Relaxed crystal structures

Ca4Ni3C5 (C2/m), relaxed in r2SCAN+rVV10:
{"group": "C2/m", "cell": {"a": 11.02, "b": 3.731, "c": 9.715, "beta": 112.67}, "sites": [["Ca", "4i", 0.1, 0, 0.3985], ["Ca", "4i", 0.2555, 0, 0.8368], ["Ni", "2a", 0, 0, 0], ["Ni", "4i", 0.4589, 0, 0.1632], ["C", "2b", 0, 0.5, 0], ["C", "4i", 0.3274, 0, 0.3893], ["C", "4i", 0.3984, 0, 0.31]]}

YNiC2 (Amm2), relaxed in r2SCAN+rVV10:
{"group": "Amm2", "cell": {"a": 3.594, "b": 4.477, "c": 5.969}, "sites": [["Y", "2a", 0, 0, 0], ["Ni", "2b", 0.5, 0, 0.6097], ["C", "4e", 0.5, 0.1527, 0.3001]]}

KNiC2 (P4/mmm), relaxed in r2SCAN+rVV10:
{"group": "P4/mmm", "cell": {"a": 4.204, "c": 4.93}, "sites": [["K", "1d", 0.5, 0.5, 0.5], ["Ni", "1a", 0, 0, 0], ["C", "2g", 0, 0, 0.3733]]}

Ca2Ni(CN2)N (Pmmm), relaxed in r2SCAN+rVV10:
{"group": "Pmmm", "cell": {"a": 3.311, "b": 3.462, "c": 8.39}, "sites": [["Ca", "2t", 0.5, 0.5, 0.2181], ["Ni", "1a", 0, 0, 0], ["C", "1c", 0, 0, 0.5], ["N", "1e", 0, 0.5, 0], ["N", "2q", 0, 0, 0.353]]}

CaNiN (P4/mmm), relaxed in r2SCAN+rVV10:
{"group": "P4/mmm", "cell": {"a": 3.544, "c": 3.496}, "sites": [["Ca", "1c", 0.5, 0.5, 0], ["Ni", "1b", 0, 0, 0.5], ["N", "1a", 0, 0, 0]]}

Ca2Ni2CN (P4/mmm), relaxed in r2SCAN+rVV10:
{"group": "P4/mmm", "cell": {"a": 5.1, "c": 3.516}, "sites": [["Ca", "2f", 0, 0.5, 0], ["Ni", "1b", 0, 0, 0.5], ["Ni", "1d", 0.5, 0.5, 0.5], ["C", "1a", 0, 0, 0], ["N", "1c", 0.5, 0.5, 0]]}

CaNiN (P-6m2), relaxed in r2SCAN+rVV10:
{"group": "P-6m2", "cell": {"a": 4.178, "c": 3.488}, "sites": [["Ca", "1c", "1/3", "2/3", 0], ["Ni", "1b", 0, 0, 0.5], ["N", "1a", 0, 0, 0]]}

Sc3NiC4 (Immm), relaxed in r2SCAN+rVV10:
{"group": "Immm", "cell": {"a": 3.438, "b": 4.345, "c": 11.819}, "sites": [["Sc", "2c", 0.5, 0.5, 0], ["Sc", "4j", 0.5, 0, 0.1875], ["Ni", "2a", 0, 0, 0], ["C", "8l", 0, 0.3324, 0.124]]}

CaC2 (Immm), relaxed in PBE:
{"group": "Immm", "cell": {"a": 2.679, "b": 6.483, "c": 7.355}, "sites": [["Ca", "4j", 0.5, 0, 0.294], ["C", "4g", 0, 0.1142, 0], ["C", "4h", 0, 0.2677, 0.5]]}

Ca4Ni5N5 (P4/m), relaxed in r2SCAN+rVV10:
{"group": "P4/m", "cell": {"a": 8.011, "c": 3.447}, "sites": [["Ca", "4j", 0.3841, 0.1984, 0], ["Ni", "1d", 0.5, 0.5, 0.5], ["Ni", "4k", 0.1047, 0.3222, 0.5], ["N", "1c", 0.5, 0.5, 0], ["N", "4j", 0.1036, 0.3193, 0]]}

Ca2Ni(CN2)N (P4/mbm), relaxed in r2SCAN+rVV10:
{"group": "P4/mbm", "cell": {"a": 7.308, "c": 3.544}, "sites": [["Ca", "4g", 0.2234, 0.7234, 0], ["Ni", "2b", 0, 0, 0.5], ["C", "2c", 0, 0.5, 0.5], ["N", "2a", 0, 0, 0], ["N", "4h", 0.3811, 0.8811, 0.5]]}
